Relaxed structures from a DFT study of one added water molecule (whole or as two hydroxyls) in amorphous In-Ga-Zn oxide (In:Ga:Zn = 5:1:3)

They can include metastable forms and reference structures, such as a clean host or a free molecule. Learned potentials proposed many of the starting structures, and made any amorphous part.

A periodic cell (Ga8H2In40O97Zn24), relaxed in r2SCAN:
171
Lattice="12.9606 0 0 0 12.9606 0 0 0 12.9606" pbc="T T T"
O 10.518 2.181 0.041
In 11.383 0.199 0.287
In 2.29 6.904 0.423
Zn 8.02 11.693 0.389
In 6.541 4.036 0.503
O 1.986 4.776 0.467
O 4.573 10.307 0.616
O 0.375 0.785 0.823
Zn 11.308 3.838 0.846
O 6.707 7.655 0.839
O 8.959 9.879 0.812
O 4.722 5.081 0.907
Ga 3.583 3.555 0.953
Zn 1.063 11.872 0.985
O 10.619 5.735 1.072
O 6.547 12.736 1.241
H 3.281 0.59 1.347
O 9.8 12.315 1.339
O 5.315 2.44 1.383
O 3.161 12.59 1.375
O 11.698 8.999 1.557
Zn 3.061 9.543 1.679
O 0.719 6.777 1.846
Ga 10.426 10.48 1.897
Zn 11.736 7.044 2.033
O 3.537 7.575 2.049
Zn 5.409 11.329 2.204
O 12.488 3.399 2.3
O 7.301 4.929 2.296
In 5.433 6.425 2.33
In 1.063 4.73 2.424
Zn 9.228 5.549 2.437
In 7.84 8.769 2.382
O 1.518 10.599 2.396
Zn 0.311 1.597 2.557
O 2.734 3.331 2.579
Zn 9.54 0.611 2.772
O 11.914 11.304 2.776
In 6.187 1.205 2.867
O 11.362 1.198 3.266
O 3.977 10.273 3.332
O 6.765 10.394 3.323
O 8.152 1.788 3.384
In 12.891 9.49 3.411
O 9.472 9.892 3.406
O 8.851 7.164 3.451
In 2.801 12.03 3.624
O 10.165 4.285 3.711
O 6.235 7.716 3.739
O 4.907 12.818 3.705
O 1.27 0.545 3.85
Zn 7.609 3.67 3.755
In 2.626 7.191 3.89
O 11.715 7.595 3.934
O 4.303 5.664 4.114
Ga 11.295 2.824 4.162
In 3.986 3.601 4.228
O 1.311 5.608 4.294
O 5.85 2.734 4.393
In 11.659 12.311 4.537
O 9.604 12.576 4.569
In 5.259 9.374 4.674
O 1.182 8.421 4.762
In 8.215 11.039 4.782
In 10.062 8.439 4.869
O 12.915 2.891 5.07
In 7.545 6.812 5.208
O 11.596 10.064 5.288
Zn 8.708 1.213 5.37
Ga 1.032 1.421 5.48
O 2.52 2.938 5.477
O 7.71 4.614 5.474
Zn 12.775 7.012 5.463
O 3.793 8.067 5.492
O 8.05 9.018 5.549
O 3.1 12.265 5.678
O 7.254 12.663 5.731
O 10.197 2.511 5.752
In 9.922 4.716 5.755
In 5.148 12.569 5.849
In 1.135 4.444 6.006
O 12.651 0.087 6.152
O 9.492 6.773 6.248
O 12.156 5.359 6.342
In 4.439 6.156 6.299
In 6.404 3.047 6.536
O 5.519 10.481 6.464
O 4.656 4.125 6.669
O 6.244 6.992 6.824
In 2.131 8.524 6.826
O 1.253 10.444 6.822
O 2.373 6.218 6.866
Ga 12.479 9.899 6.896
O 5.084 1.347 7.049
O 1.785 1.355 7.2
O 7.985 1.856 7.203
Zn 3.487 2.5 7.197
Zn 7.257 9.64 7.221
O 12.908 8.12 7.324
O 8.764 10.847 7.436
In 1.997 12.216 7.474
Zn 7.998 12.656 7.685
O 9.942 4.445 7.834
Zn 11.769 12.791 7.883
In 9.812 2.358 8.144
O 1.129 4.109 8.213
O 11.623 10.835 8.212
In 12.032 4.653 8.346
In 9.497 6.494 8.429
O 9.939 0.281 8.487
O 3.222 8.906 8.544
H 7.116 2.083 8.74
O 10.329 8.381 8.676
Ga 9.938 10.172 8.659
In 4.762 10.335 8.668
O 3.691 12.097 8.664
O 11.88 2.603 8.889
In 2.379 5.721 8.92
O 6.481 9.156 8.89
O 6.532 12.288 8.948
In 6.257 7.119 8.95
O 0.518 12.885 9.007
In 1.122 2.03 9.073
In 4.969 0.76 9.187
O 6.412 2.562 9.221
O 4.438 6.16 9.174
O 3.345 2.18 9.293
O 7.776 5.726 9.28
In 12.326 8.022 9.532
O 11.236 6.051 9.65
O 1.259 7.157 9.858
O 9.342 2.788 10.303
O 9.8 10.616 10.43
Zn 9.818 12.551 10.35
In 7.447 3.945 10.5
O 0.475 9.765 10.466
In 2.425 8.784 10.565
In 0.131 11.806 10.732
O 2.725 4.835 10.8
O 4.144 10.068 10.841
Zn 6.902 11.88 10.775
Zn 3.844 3.178 10.861
In 11.451 2.547 11.001
O 11.497 0.347 11.118
O 0.696 2.462 11.091
Ga 4.482 5.908 11.056
O 6.142 7.197 11.159
O 5.18 0.072 11.34
O 5.426 4.335 11.304
O 11.996 7.737 11.641
O 9.116 7.581 11.718
O 8.426 12.826 11.694
Zn 1.062 4.314 11.762
Zn 8.927 9.523 11.757
In 10.713 6.182 11.867
O 3.677 7.367 11.871
O 7.064 10.317 11.893
O 1.865 12.361 11.866
Zn 8.843 1.719 12.036
O 11.984 4.432 11.956
O 7.136 2.467 12.244
In 5.453 8.962 12.187
In 3.793 11.711 12.176
O 8.041 5.065 12.308
Ga 7.574 6.829 12.291
Zn 1.667 1.314 12.361
O 3.294 2.333 12.559
In 12.771 9.253 12.699
Zn 5.829 1.127 12.829
O 12.41 11.298 12.772
O 1.857 8.951 12.883

A periodic cell (Ga8H2In40O97Zn24), relaxed in HSE06:
171
Lattice="12.9606 0 0 0 12.9606 0 0 0 12.9606" pbc="T T T"
O 10.537 2.17 0.015
In 11.393 0.192 0.255
In 2.294 6.913 0.439
Zn 8.04 11.704 0.391
In 6.543 4.035 0.508
O 2.001 4.796 0.457
O 4.565 10.301 0.596
O 0.366 0.774 0.826
Zn 11.325 3.836 0.833
O 8.96 9.892 0.823
Ga 3.591 3.568 0.947
O 4.744 5.079 0.927
O 6.713 7.654 0.851
Zn 1.066 11.871 1
O 10.626 5.737 1.071
H 3.283 0.579 1.349
O 9.834 12.324 1.338
O 6.556 12.737 1.25
O 5.321 2.437 1.374
O 3.163 12.584 1.385
O 11.712 9.013 1.554
Zn 3.061 9.549 1.687
O 0.719 6.754 1.842
Ga 10.431 10.482 1.906
Zn 11.748 7.054 2.035
O 3.527 7.571 2.071
Zn 5.41 11.331 2.197
O 12.511 3.398 2.279
O 7.316 4.922 2.285
In 5.434 6.433 2.336
In 1.072 4.725 2.412
In 7.843 8.766 2.378
O 1.518 10.602 2.418
Zn 9.242 5.549 2.453
Zn 0.29 1.584 2.564
O 2.75 3.356 2.571
Zn 9.544 0.622 2.773
O 11.909 11.293 2.809
In 6.172 1.213 2.859
O 11.356 1.206 3.3
O 3.985 10.291 3.327
O 6.762 10.373 3.312
O 8.13 1.781 3.391
In 12.89 9.495 3.423
O 9.466 9.892 3.404
O 8.841 7.172 3.455
In 2.812 12.041 3.631
Zn 7.579 3.671 3.746
O 10.196 4.295 3.736
O 4.927 12.822 3.717
O 6.229 7.71 3.75
O 1.306 0.57 3.852
In 2.621 7.176 3.903
O 11.706 7.615 3.941
O 4.307 5.664 4.121
Ga 11.289 2.82 4.204
In 3.965 3.614 4.229
O 1.331 5.587 4.282
O 5.822 2.744 4.382
In 11.619 12.294 4.554
O 9.578 12.566 4.557
In 5.242 9.368 4.66
O 1.179 8.412 4.756
In 8.191 11.034 4.759
In 10.052 8.446 4.862
O 12.916 2.892 5.085
In 7.544 6.827 5.216
O 11.589 10.059 5.302
Zn 8.694 1.207 5.377
Ga 1.014 1.414 5.481
O 2.523 2.961 5.494
O 7.702 4.625 5.456
Zn 12.761 7.023 5.474
O 3.782 8.067 5.487
O 8.063 9.03 5.549
O 3.118 12.252 5.676
O 10.181 2.514 5.766
In 9.89 4.716 5.759
O 7.262 12.635 5.759
In 5.157 12.563 5.853
In 1.131 4.45 6.002
O 12.625 0.09 6.136
O 12.169 5.362 6.349
In 4.438 6.154 6.289
O 9.484 6.772 6.253
O 5.51 10.47 6.441
In 6.39 3.049 6.506
O 4.671 4.135 6.688
O 6.237 6.972 6.821
In 2.124 8.532 6.814
O 1.255 10.456 6.814
O 2.382 6.22 6.864
Ga 12.485 9.909 6.9
O 5.089 1.343 7.041
O 1.777 1.342 7.189
O 7.968 1.895 7.199
Zn 3.491 2.497 7.196
Zn 7.244 9.659 7.22
O 12.919 8.135 7.327
O 8.763 10.822 7.487
In 2.017 12.215 7.468
Zn 8.01 12.636 7.704
O 9.949 4.447 7.826
Zn 11.775 12.79 7.889
In 9.793 2.368 8.153
O 1.126 4.11 8.208
O 11.622 10.834 8.212
In 12.033 4.644 8.335
In 9.511 6.485 8.434
O 9.934 0.298 8.483
O 3.182 8.918 8.54
O 3.715 12.085 8.639
H 7.098 2.106 8.72
O 10.346 8.363 8.694
Ga 9.953 10.151 8.68
In 4.732 10.306 8.659
O 11.875 2.608 8.888
In 2.374 5.728 8.908
In 6.255 7.105 8.946
O 6.436 9.137 8.867
O 6.542 12.305 8.961
O 0.537 12.88 9.005
In 1.124 2.027 9.062
In 4.98 0.751 9.177
O 4.426 6.189 9.178
O 3.346 2.154 9.287
O 6.412 2.546 9.253
O 7.785 5.74 9.283
In 12.335 8.011 9.531
O 11.25 6.04 9.641
O 1.26 7.155 9.852
O 9.343 2.805 10.296
Zn 9.834 12.537 10.348
O 9.807 10.604 10.443
In 7.431 3.95 10.504
O 0.484 9.766 10.468
In 2.416 8.771 10.567
In 0.164 11.804 10.731
Zn 3.837 3.178 10.848
O 2.722 4.834 10.771
O 4.125 10.056 10.836
Zn 6.904 11.885 10.785
In 11.457 2.548 10.99
Ga 4.466 5.911 11.047
O 11.516 0.338 11.102
O 0.696 2.458 11.075
O 6.138 7.213 11.162
O 5.172 0.064 11.347
O 5.413 4.346 11.294
O 11.992 7.751 11.632
O 9.121 7.562 11.749
O 8.439 12.829 11.694
Zn 1.074 4.308 11.758
Zn 8.926 9.511 11.768
O 11.98 4.433 11.943
In 10.734 6.191 11.873
O 3.665 7.36 11.876
O 7.062 10.307 11.888
O 1.883 12.365 11.862
Zn 8.846 1.731 12.012
In 5.45 8.97 12.169
In 3.795 11.7 12.163
O 7.142 2.476 12.252
O 8.004 5.064 12.298
Ga 7.563 6.828 12.294
Zn 1.664 1.315 12.362
O 3.278 2.356 12.558
In 12.771 9.256 12.693
Zn 5.851 1.121 12.826
O 12.433 11.296 12.763
O 1.841 8.936 12.889

A periodic cell (Ga8H2In40O97Zn24), relaxed in r2SCAN:
171
Lattice="12.9606 0 0 0 12.9606 0 0 0 12.9606" pbc="T T T"
O 10.479 2.224 0.071
O 2.048 4.747 0.44
In 2.264 6.91 0.413
Zn 8.001 11.715 0.401
In 6.554 4.032 0.482
In 11.516 0.392 0.567
O 4.525 10.335 0.636
Zn 11.202 3.941 0.695
O 6.683 7.672 0.815
O 8.937 9.894 0.811
O 0.522 0.925 0.878
Ga 3.625 3.516 0.877
O 4.731 5.058 0.892
O 10.531 5.803 1
O 6.462 12.726 1.213
O 5.303 2.457 1.305
Zn 1.005 11.815 1.262
O 9.825 12.306 1.279
O 11.675 8.999 1.566
O 2.823 12.617 1.632
Zn 3.035 9.512 1.699
O 0.7 6.728 1.82
Ga 10.43 10.502 1.876
Zn 11.726 7.023 1.987
O 3.533 7.535 2.035
O 12.42 3.589 2.086
Zn 5.42 11.286 2.24
Zn 1.799 1.32 2.304
In 1.099 4.684 2.344
O 7.292 4.907 2.278
In 5.45 6.422 2.298
Zn 9.209 5.504 2.417
In 7.849 8.755 2.357
O 2.735 3.074 2.498
Zn 9.395 0.638 2.644
O 1.486 10.381 2.59
In 5.973 1.202 2.813
O 11.943 11.309 2.767
O 11.228 1.248 2.943
O 7.983 1.76 3.258
O 4.031 10.164 3.343
O 6.814 10.39 3.331
O 8.853 7.126 3.426
O 9.506 9.838 3.376
In 12.816 9.418 3.502
Ga 11.556 2.943 3.597
O 10.16 4.219 3.674
O 6.266 7.72 3.696
In 2.804 11.857 3.709
Zn 7.434 3.654 3.769
O 4.94 12.711 3.781
In 2.683 7.179 3.907
O 11.723 7.479 3.935
O 1.154 0.39 3.951
O 4.462 5.681 4.127
O 1.739 5.351 4.165
In 3.936 3.684 4.258
In 11.717 12.602 4.31
O 5.756 2.706 4.372
O 9.574 12.58 4.443
In 5.325 9.332 4.702
O 0.033 2.981 4.793
O 1.15 8.252 4.832
In 10.053 8.368 4.828
In 8.307 10.95 4.778
Zn 8.233 0.934 5.05
In 7.531 6.771 5.172
O 11.536 9.929 5.278
Ga 1.003 1.499 5.432
O 7.756 4.641 5.421
O 2.515 2.882 5.485
O 3.806 8.058 5.524
O 8.028 8.96 5.537
Zn 12.654 7.096 5.639
O 10.657 2.467 5.68
In 10 4.725 5.672
O 3.12 12.185 5.732
In 1.131 4.475 5.949
In 5.141 12.506 5.929
O 7.248 12.454 5.877
H 11.328 1.76 5.973
H 9.728 2.214 5.998
O 12.266 0.497 6.108
O 9.537 6.75 6.221
O 12.147 5.333 6.319
In 4.434 6.157 6.37
O 8.342 2.079 6.541
O 5.491 10.407 6.511
O 4.657 4.109 6.639
In 6.494 3.116 6.721
O 1.139 10.521 6.656
O 2.322 6.209 6.833
O 6.267 6.983 6.825
In 2.093 8.59 6.782
Ga 12.384 9.954 6.899
O 5.179 1.339 7.092
O 1.729 1.291 7.154
Zn 3.517 2.44 7.151
Zn 7.236 9.578 7.218
O 12.883 8.188 7.375
O 8.78 10.725 7.452
In 1.966 12.175 7.51
O 9.879 4.343 7.742
Zn 8.048 12.491 7.77
Zn 11.633 12.953 7.945
O 1.075 4.073 8.154
O 11.544 10.96 8.159
In 11.935 4.469 8.316
In 9.539 6.485 8.364
In 9.193 2.417 8.484
O 3.081 9.021 8.532
O 9.724 0.357 8.608
O 3.706 12.079 8.599
O 10.356 8.381 8.709
Ga 9.955 10.162 8.718
In 4.734 10.299 8.687
O 7.068 2.861 8.792
O 11.83 2.456 8.886
In 2.29 5.733 8.88
O 6.463 9.166 8.915
In 1.089 2.001 9.036
In 6.27 7.132 8.953
O 6.53 12.275 8.97
O 0.443 12.87 8.985
O 4.381 6.245 9.087
In 4.955 0.698 9.177
O 3.386 2.164 9.207
O 7.845 5.852 9.322
In 12.322 8.008 9.55
O 11.25 6.001 9.569
O 1.251 7.182 9.882
O 9.406 2.942 10.509
In 7.399 4.043 10.47
O 0.415 9.817 10.499
O 9.821 10.628 10.48
Zn 9.831 12.558 10.504
In 2.372 8.835 10.588
O 2.697 4.849 10.733
Zn 3.824 3.2 10.766
In 0.132 11.878 10.812
Zn 6.863 11.882 10.812
O 4.106 10.088 10.858
In 11.486 2.509 11.01
Ga 4.425 5.947 10.979
O 0.725 2.475 11.055
O 6.091 7.21 11.145
O 5.381 4.376 11.182
O 5.149 0.049 11.311
O 11.497 0.347 11.274
O 11.98 7.753 11.649
O 1.979 12.502 11.589
Zn 1.058 4.32 11.738
O 9.087 7.601 11.693
O 8.349 12.87 11.724
In 10.68 6.201 11.788
Zn 8.902 9.534 11.776
O 11.994 4.469 11.874
O 3.633 7.375 11.852
O 7.037 10.308 11.901
Zn 8.812 1.761 12.095
O 7.066 2.49 12.143
In 5.409 8.981 12.186
In 3.73 11.741 12.249
Zn 1.72 1.313 12.331
O 7.993 5.095 12.292
Ga 7.541 6.86 12.262
O 3.349 2.348 12.448
In 12.743 9.298 12.707
Zn 5.782 1.137 12.774
O 1.832 8.965 12.894
O 12.552 11.376 12.902

A periodic cell (Ga8H2In40O97Zn24), relaxed in HSE06:
171
Lattice="12.9606 0 0 0 12.9606 0 0 0 12.9606" pbc="T T T"
O 10.508 2.21 0.051
O 2.062 4.759 0.441
In 2.281 6.913 0.419
Zn 8.013 11.723 0.395
In 11.527 0.366 0.511
In 6.553 4.025 0.495
O 4.499 10.352 0.582
Zn 11.238 3.929 0.694
O 6.681 7.669 0.821
O 8.927 9.912 0.82
O 0.503 0.933 0.884
Ga 3.626 3.512 0.892
O 4.743 5.046 0.915
O 10.542 5.794 1.001
Zn 1.062 11.841 1.227
O 6.466 12.726 1.208
O 5.301 2.45 1.307
O 9.857 12.315 1.275
O 11.677 9.021 1.553
Zn 3.027 9.529 1.688
O 0.699 6.729 1.784
O 2.793 12.685 1.757
Ga 10.429 10.508 1.885
Zn 11.732 7.041 1.982
O 3.525 7.539 2.048
O 12.436 3.606 2.112
Zn 5.399 11.299 2.223
In 1.107 4.709 2.333
O 7.297 4.895 2.279
In 5.437 6.414 2.311
In 7.848 8.742 2.349
Zn 1.74 1.342 2.36
Zn 9.214 5.509 2.428
O 2.723 3.1 2.511
Zn 9.417 0.655 2.641
O 1.471 10.386 2.583
In 5.979 1.201 2.804
O 11.914 11.297 2.822
O 11.222 1.29 2.985
O 7.976 1.75 3.261
O 4.024 10.19 3.326
O 6.796 10.355 3.299
O 8.835 7.133 3.432
O 9.494 9.823 3.365
In 12.802 9.439 3.508
Ga 11.563 2.979 3.619
O 10.179 4.252 3.703
O 6.248 7.691 3.715
In 2.785 11.867 3.728
Zn 7.428 3.65 3.777
O 4.976 12.712 3.784
In 2.653 7.178 3.901
O 11.71 7.5 3.924
O 1.103 0.4 4.006
O 4.398 5.654 4.112
O 1.638 5.405 4.169
In 3.936 3.651 4.262
In 11.718 12.65 4.305
O 5.747 2.7 4.355
O 9.569 12.564 4.42
In 5.3 9.323 4.669
In 8.284 10.946 4.718
O 1.143 8.274 4.821
In 10.043 8.373 4.827
O 0.003 2.998 4.852
Zn 8.243 0.918 5.051
In 7.536 6.777 5.186
O 11.532 9.877 5.306
O 7.764 4.643 5.424
Ga 0.96 1.514 5.471
O 2.499 2.91 5.496
O 3.789 8.053 5.498
O 8.034 8.976 5.528
Zn 12.647 7.106 5.621
O 10.618 2.478 5.712
In 9.998 4.742 5.691
O 3.138 12.192 5.733
O 7.261 12.419 5.862
In 5.161 12.505 5.901
H 11.29 1.778 5.993
H 9.698 2.223 6.025
In 1.125 4.494 5.954
O 12.233 0.512 6.124
O 9.527 6.758 6.235
O 12.146 5.352 6.338
In 4.428 6.143 6.319
O 5.47 10.399 6.473
O 8.314 2.049 6.56
O 4.676 4.103 6.63
In 6.5 3.119 6.734
O 1.145 10.527 6.669
O 2.343 6.198 6.83
O 6.247 6.946 6.811
In 2.08 8.585 6.76
Ga 12.393 9.947 6.909
O 5.177 1.325 7.081
Zn 3.522 2.444 7.149
O 1.728 1.292 7.162
Zn 7.234 9.615 7.201
O 12.904 8.188 7.382
O 8.78 10.717 7.509
In 1.976 12.181 7.499
O 9.892 4.347 7.751
Zn 8.074 12.499 7.759
Zn 11.64 12.94 7.953
O 1.081 4.086 8.153
O 11.553 10.951 8.169
In 11.945 4.481 8.319
In 9.553 6.485 8.378
In 9.186 2.433 8.489
O 3.052 8.978 8.513
O 9.739 0.385 8.614
In 4.693 10.236 8.624
O 3.691 12.027 8.624
O 10.379 8.371 8.722
Ga 9.972 10.148 8.739
O 7.096 2.921 8.784
O 11.864 2.487 8.907
In 2.304 5.737 8.87
In 6.263 7.115 8.934
O 6.421 9.141 8.866
In 1.09 2.009 9.037
O 6.555 12.316 8.958
O 0.474 12.868 8.996
In 4.941 0.657 9.145
O 4.382 6.248 9.1
O 3.401 2.135 9.208
O 7.855 5.88 9.328
In 12.334 7.999 9.55
O 11.257 5.998 9.576
O 1.247 7.158 9.883
O 9.417 2.944 10.505
In 7.399 4.06 10.478
O 0.442 9.814 10.496
O 9.825 10.621 10.493
Zn 9.847 12.551 10.497
In 2.365 8.794 10.581
O 2.701 4.842 10.712
Zn 3.825 3.194 10.764
O 4.114 10.02 10.807
In 0.164 11.867 10.808
Zn 6.896 11.883 10.785
In 11.498 2.511 11.008
Ga 4.426 5.938 10.975
O 0.737 2.458 11.057
O 6.098 7.218 11.142
O 5.383 4.375 11.174
O 5.159 0.053 11.284
O 11.525 0.337 11.252
O 11.979 7.78 11.641
Zn 1.079 4.306 11.737
O 9.099 7.582 11.731
O 1.979 12.458 11.683
O 8.367 12.873 11.721
In 10.715 6.215 11.806
Zn 8.905 9.522 11.789
O 12.003 4.469 11.873
O 3.637 7.357 11.855
O 7.03 10.301 11.879
Zn 8.82 1.773 12.079
In 3.777 11.68 12.096
O 7.072 2.495 12.157
In 5.422 8.971 12.176
O 7.96 5.09 12.296
Ga 7.537 6.854 12.262
Zn 1.731 1.308 12.354
O 3.344 2.362 12.456
In 12.759 9.302 12.713
Zn 5.795 1.128 12.77
O 1.833 8.945 12.875
O 12.575 11.372 12.896
